Relaxed crystal structures

TmB2C2 (P4/mbm), relaxed in PBE:
{"group": "P4/mbm", "cell": {"a": 5.329, "c": 3.479}, "sites": [["Tm", "2a", 0, 0, 0], ["B", "4h", 0.1364, 0.6364, 0.5], ["C", "4h", 0.3377, 0.8377, 0.5]]}

Nb7B4C4 (Immm), relaxed in PBE:
{"group": "Immm", "cell": {"a": 3.226, "b": 3.15, "c": 32.389}, "sites": [["Nb", "2a", 0, 0, 0], ["Nb", "4j", 0.5, 0, 0.4184], ["Nb", "4j", 0.5, 0, 0.1476], ["Nb", "4j", 0.5, 0, 0.2856], ["B", "4i", 0, 0, 0.4717], ["B", "4j", 0.5, 0, 0.0574], ["C", "4j", 0.5, 0, 0.3528], ["C", "4j", 0.5, 0, 0.2153]]}

V4B3C2 (Cmcm), relaxed in PBE:
{"group": "Cmcm", "cell": {"a": 2.992, "b": 35.19, "c": 2.959}, "sites": [["V", "4c", 0, 0.0369, 0.25], ["V", "4c", 0, 0.8929, 0.25], ["V", "4c", 0, 0.6629, 0.25], ["V", "4c", 0, 0.7803, 0.25], ["B", "4c", 0, 0.4876, 0.25], ["B", "4c", 0, 0.4382, 0.25], ["B", "4c", 0, 0.5888, 0.25], ["C", "4c", 0, 0.8378, 0.25], ["C", "4c", 0, 0.7203, 0.25]]}

Hf2B2C (R-3m), relaxed in PBE:
{"group": "R-3m", "cell": {"a": 3.207, "c": 18.557}, "sites": [["Hf", "6c", 0, 0, 0.4041], ["B", "6c", 0, 0, 0.169], ["C", "3a", 0, 0, 0]]}

Ta4B3C2 (Cmcm), relaxed in PBE:
{"group": "Cmcm", "cell": {"a": 3.237, "b": 37.559, "c": 3.139}, "sites": [["Ta", "4c", 0, 0.0359, 0.25], ["Ta", "4c", 0, 0.8944, 0.25], ["Ta", "4c", 0, 0.6616, 0.25], ["Ta", "4c", 0, 0.7805, 0.25], ["B", "4c", 0, 0.4882, 0.25], ["B", "4c", 0, 0.4397, 0.25], ["B", "4c", 0, 0.5861, 0.25], ["C", "4c", 0, 0.8379, 0.25], ["C", "4c", 0, 0.7203, 0.25]]}

Ti2B2C (P63/mmc), relaxed in PBE:
{"group": "P6_3/mmc", "cell": {"a": 3.048, "c": 11.467}, "sites": [["Ti", "4f", "1/3", "2/3", 0.1043], ["B", "2b", 0, 0, 0.25], ["B", "2d", "1/3", "2/3", 0.75], ["C", "2a", 0, 0, 0]]}

Ti2B2C (R-3m), relaxed in PBE:
{"group": "R-3m", "cell": {"a": 3.05, "c": 34.332}, "sites": [["Ti", "3a", 0, 0, 0], ["Ti", "6c", 0, 0, 0.0959], ["Ti", "3b", 0, 0, 0.5], ["B", "6c", 0, 0, 0.2873], ["B", "6c", 0, 0, 0.3806], ["C", "6c", 0, 0, 0.2033]]}
